Relaxed structures from a DFT study of these cases:
- WF6 adsorbed on a full inhibitor layer of (dimethylamino)trimethylsilane (bound by SiMe3(NMe2) + H* → SiC3H9* + C2H7N; 2.7 per nm²) on amorphous Al2O3 with 7.2 OH per nm²
- the reaction O-[C3H9Si]* + WF6 → O-WF5* + [C3H9Si]F at a full inhibitor layer of (dimethylamino)trimethylsilane (bound by SiMe3(NMe2) + H* → SiC3H9* + C2H7N; 2.7 per nm²) on amorphous Al2O3 with 7.2 OH per nm²
- the reaction WF6 → WF5* + F* at a full inhibitor layer of (dimethylamino)trimethylsilane (bound by SiMe3(NMe2) + H* → SiC3H9* + C2H7N; 2.7 per nm²) on amorphous Al2O3 with 7.2 OH per nm²
- the reaction O-H* + WF6 → O-WF5* + HF at a full inhibitor layer of (dimethylamino)trimethylsilane (bound by SiMe3(NMe2) + H* → SiC3H9* + C2H7N; 2.7 per nm²) on amorphous Al2O3 with 7.2 OH per nm²
- WF6 adsorbed on a full inhibitor layer of (dimethylamino)trimethylsilane (bound by SiMe3(NMe2) + H* → SiC3H9* + C2H7N; 2.7 per nm²), less one molecule per cell, on amorphous Al2O3 with 7.2 OH per nm²
- the reaction O-H* + WF6 → O-WF5* + HF at a full inhibitor layer of (dimethylamino)trimethylsilane (bound by SiMe3(NMe2) + H* → SiC3H9* + C2H7N; 2.7 per nm²), less one molecule per cell, on amorphous Al2O3 with 7.2 OH per nm²
- the reaction O-[C3H9Si]* + WF6 → O-WF5* + [C3H9Si]F at a full inhibitor layer of (dimethylamino)trimethylsilane (bound by SiMe3(NMe2) + H* → SiC3H9* + C2H7N; 2.7 per nm²), less one molecule per cell, on amorphous Al2O3 with 7.2 OH per nm²

They can include metastable forms and reference structures, such as a clean host or a free molecule. Learned potentials proposed many of the starting structures, and made any amorphous part.

A slab (Al36C6F6H30O61Si2W), relaxed in r2SCAN+rVV10 with the first 52 atoms held:
142
Lattice="10.3634 0 0 -0.0736 10.699 0 0 0 27.5" pbc="T T F"
H 0.559 4.656 6
H 9.607 0.713 6.199
H 5.632 10.403 6.731
O 0.467 5.129 6.829
O 9.748 10.666 6.761
H 9.216 6.821 7.071
O 5.081 10.394 7.52
H 5.85 3.325 7.611
H 1.074 0.032 7.696
O 8.667 6.339 7.703
O 9.895 2.857 7.856
O 7.309 9.059 7.923
O 7.394 1.112 8.008
O 5.21 2.731 8.013
O 2.407 3.369 8.13
Al 9.449 4.684 8.081
Al 1.776 5.05 8.104
O 2.843 6.349 8.106
Al 8.641 10.293 8.097
O 1.708 0.529 8.281
Al 1.059 2.227 8.485
Al 5.694 1.061 8.626
O 7.882 4.029 8.639
O 9.609 8.793 8.656
Al 8.473 2.212 8.85
Al 5.698 9.097 8.78
Al 8.071 7.672 8.858
O 3.776 9.044 9.201
Al 3.864 3.176 9.336
O 0.419 4.942 9.326
O 9.387 0.712 9.424
Al 3.141 7.388 9.432
O 4.031 1.361 9.509
O 6.329 7.542 9.528
Al 2.936 10.63 9.5
O 5.972 10.427 9.972
Al 6.879 4.149 10.114
O 0.801 2.328 10.245
O 5.134 4.168 10.174
Al 10.305 8.272 10.16
O 1.593 7.613 10.329
O 9.011 7.104 10.36
O 7.605 2.534 10.503
O 2.728 4.054 10.619
Al 0.226 0.58 10.739
O 4.096 6.629 10.674
Al 0.954 4.024 10.781
O 1.936 10.629 10.955
O 7.274 5.504 11.122
Al 5.875 6.843 11.183
O 9.971 9.604 11.252
Al 4.009 4.947 11.604
Al 5.893 10.127 11.641
Al 8.892 5.933 11.706
O 10.069 4.563 11.964
Al 8.025 1.814 12.094
Al 1.984 7.283 12.081
O 9.745 1.313 12.209
O 6.371 8.446 12.181
O 4.381 10.535 12.483
O 6.891 0.557 12.567
O 2.461 5.65 12.554
O 5.236 5.972 12.62
O 0.271 7.447 12.689
Al 2.545 10.401 12.685
O 4.494 3.605 12.805
Al 10.087 9.158 12.909
O 2.753 8.522 13.068
O 2.277 1.483 13.176
O 7.624 3.095 13.226
O 8.624 5.93 13.525
O 0.901 10.235 13.53
Al 0.41 1.219 13.733
Al 3.482 2.544 13.761
Al 6.004 3.331 13.808
Al 9.701 4.375 13.835
Al 7.051 8.508 13.858
Al 5.28 0.225 14.043
O 8.804 8.639 13.979
Al 2.254 5.404 14.285
Al 5.135 6.144 14.324
O 0.141 2.88 14.372
O 5.029 1.911 14.488
Al 9.962 7.072 14.477
O 0.558 5.537 14.568
O 2.573 3.719 14.772
O 6.494 7.145 14.797
O 6.532 9.973 14.754
O 9.349 0.792 14.887
H 1.645 3.343 14.874
O 6.04 4.717 14.93
O 3.491 6.542 14.863
Al 2.847 8.353 14.942
O 3.745 10.088 14.873
Al 7.641 5.644 15.109
O 0.982 8.08 15.21
O 8.654 4.181 15.41
Al 9.127 2.477 15.625
Al 7.949 10.637 15.644
F 1.726 1.199 15.75
H 3.634 10.318 15.814
O 8.851 6.778 15.952
H 0.79 8.525 16.047
O 7.562 1.628 16.222
H 8.529 7.62 16.327
O 3.163 8.548 16.662
H 6.903 1.91 16.859
O 8.184 9.484 16.899
O 10.181 2.191 17.126
H 0.914 5.606 17.326
H 2.914 7.842 17.259
F 0.589 10.329 17.446
H 5.421 8.11 17.531
W 1.319 1.37 17.621
F 3.053 0.61 17.737
F 2.251 2.967 17.72
H 6.709 6.934 17.85
H 5.737 0.324 18.134
H 8.642 4.713 18.154
H 0.937 7.128 18.224
C 6.235 7.849 18.215
C 1.149 6.057 18.293
Si 7.437 9.271 18.354
H 2.217 5.927 18.491
C 6.543 0.1 18.841
H 7.191 0.975 18.948
C 8.723 5.082 19.18
H 8.188 6.03 19.241
H 5.79 7.617 19.187
H 9.438 8.164 19.266
F 1.046 1.199 19.422
C 8.763 8.945 19.621
Si 0.146 5.272 19.651
H 8.226 4.374 19.847
H 9.368 9.839 19.795
H 5.985 10.639 19.808
F 0.709 3.776 19.854
H 8.349 8.624 20.58
H 0.098 7.18 21.236
C 0.383 6.128 21.281
H 1.43 6.077 21.589
H 10.148 5.65 22.06

A slab (Al36C3F5H21O61SiW), relaxed in r2SCAN+rVV10 with the first 52 atoms held:
128
Lattice="10.3634 0 0 -0.0736 10.699 0 0 0 27.5" pbc="T T F"
H 0.559 4.656 6
H 9.607 0.713 6.199
H 5.632 10.403 6.731
O 0.467 5.129 6.829
O 9.748 10.666 6.761
H 9.216 6.821 7.071
O 5.081 10.394 7.52
H 5.85 3.325 7.611
H 1.074 0.032 7.696
O 8.667 6.339 7.703
O 9.895 2.857 7.856
O 7.309 9.059 7.923
O 7.394 1.112 8.008
O 5.21 2.731 8.013
O 2.407 3.369 8.13
Al 9.449 4.684 8.081
Al 1.776 5.05 8.104
O 2.843 6.349 8.106
Al 8.641 10.293 8.097
O 1.708 0.529 8.281
Al 1.059 2.227 8.485
Al 5.694 1.061 8.626
O 7.882 4.029 8.639
O 9.609 8.793 8.656
Al 8.473 2.212 8.85
Al 5.698 9.097 8.78
Al 8.071 7.672 8.858
O 3.776 9.044 9.201
Al 3.864 3.176 9.336
O 0.419 4.942 9.326
O 9.387 0.712 9.424
Al 3.141 7.388 9.432
O 4.031 1.361 9.509
O 6.329 7.542 9.528
Al 2.936 10.63 9.5
O 5.972 10.427 9.972
Al 6.879 4.149 10.114
O 0.801 2.328 10.245
O 5.134 4.168 10.174
Al 10.305 8.272 10.16
O 1.593 7.613 10.329
O 9.011 7.104 10.36
O 7.605 2.534 10.503
O 2.728 4.054 10.619
Al 0.226 0.58 10.739
O 4.096 6.629 10.674
Al 0.954 4.024 10.781
O 1.936 10.629 10.955
O 7.274 5.504 11.122
Al 5.875 6.843 11.183
O 9.971 9.604 11.252
Al 4.009 4.947 11.604
Al 5.888 10.121 11.637
Al 8.892 5.931 11.705
O 10.072 4.561 11.963
Al 8.014 1.81 12.093
Al 1.989 7.286 12.081
O 9.735 1.31 12.207
O 6.371 8.447 12.183
O 4.383 10.545 12.475
O 6.884 0.549 12.574
O 2.469 5.656 12.56
O 5.236 5.972 12.62
O 0.28 7.45 12.69
Al 2.551 10.405 12.694
O 4.487 3.604 12.804
Al 10.093 9.157 12.908
O 2.755 8.528 13.068
O 2.274 1.479 13.212
O 7.61 3.09 13.216
O 8.628 5.934 13.517
O 0.901 10.238 13.535
Al 0.398 1.221 13.723
Al 3.485 2.545 13.776
Al 5.999 3.342 13.805
Al 9.712 4.377 13.837
Al 7.06 8.516 13.86
Al 5.313 0.238 14.028
O 8.811 8.64 13.975
Al 2.261 5.414 14.292
Al 5.137 6.154 14.323
O 0.151 2.877 14.371
O 5.039 1.917 14.49
Al 9.966 7.069 14.472
O 0.563 5.537 14.564
O 2.582 3.73 14.778
O 6.499 7.151 14.792
O 6.553 9.979 14.769
O 3.763 10.098 14.847
O 9.372 0.792 14.909
H 1.656 3.352 14.886
O 6.037 4.726 14.928
O 3.496 6.561 14.874
Al 2.851 8.367 14.942
Al 7.644 5.647 15.102
O 0.991 8.072 15.213
O 8.644 4.177 15.383
Al 9.128 2.483 15.63
Al 7.979 10.62 15.669
H 3.653 10.32 15.789
O 8.859 6.774 15.941
F 1.849 1.267 15.967
H 0.81 8.459 16.08
O 7.584 1.605 16.253
H 8.546 7.62 16.316
O 3.147 8.626 16.66
H 6.923 1.883 16.889
O 8.256 9.439 16.894
O 10.173 2.312 17.126
H 2.971 7.948 17.312
H 5.637 7.887 17.437
F 2.183 3.275 17.736
W 1.323 1.629 17.768
F 0.615 10.584 17.85
H 6.92 6.775 17.975
F 3.04 0.926 18.127
H 5.819 0.166 18.218
C 6.388 7.702 18.21
Si 7.557 9.153 18.366
C 6.575 10.653 18.902
H 7.281 0.841 18.989
H 5.861 7.538 19.153
H 9.487 7.91 19.273
F 0.948 1.822 19.561
C 8.889 8.764 19.604
H 9.567 9.607 19.745
H 6.124 10.482 19.882
H 8.457 8.508 20.574
